Relaxed structures: AlAs/ZnSe on In0.25Ga0.75As(110)

Each layer is strained to the substrate's lattice, and an alloy is one quasirandom cell.

Bulk AlAs, strained in its (110) plane (AlAs), relaxed in r2SCAN+rVV10:
{"group": "Imm2", "cell": {"a": 3.969, "b": 4.073, "c": 5.76}, "sites": [["Al", "2a", 0, 0, 0.2517], ["As", "2b", 0, 0.5, 0.4983]]}

Bulk ZnSe, strained in its (110) plane (ZnSe), relaxed in r2SCAN+rVV10:
{"group": "Imm2", "cell": {"a": 3.935, "b": 4.073, "c": 5.76}, "sites": [["Se", "2b", 0, 0.5, 0.497], ["Zn", "2a", 0, 0, 0.253]]}

A superlattice of the two layers (8 Al, 8 As, 8 Se and 8 Zn atoms), relaxed in r2SCAN:
32
Lattice="4.0729 0 0 0 5.76 0 0 0 31.618" pbc="T T T"
Al 0 0.003 1.049
As 2.036 4.383 1.007
As 0 1.526 2.977
Al 2.036 2.947 2.99
Al 0 0.061 4.962
As 2.036 4.401 4.976
As 0 1.522 6.943
Al 2.036 2.94 6.955
Al 0 0.06 8.924
As 2.036 4.402 8.936
As 0 1.521 10.903
Al 2.036 2.941 10.917
Al 0 0.068 12.889
As 2.036 4.407 12.902
Al 2.036 2.884 14.83
As 0 1.504 14.871
Zn 0 0 16.766
Se 2.036 4.284 16.845
Se 0 1.374 18.823
Zn 2.036 2.78 18.815
Se 2.036 4.26 20.78
Zn 0 5.671 20.791
Se 0 1.38 22.765
Zn 2.037 2.791 22.756
Se 2.037 4.26 24.729
Zn 0 5.671 24.739
Se 0 1.379 26.715
Zn 2.037 2.79 26.703
Se 2.037 4.253 28.673
Zn 0 5.658 28.68
Se 0 1.402 30.65
Zn 2.037 2.879 30.73
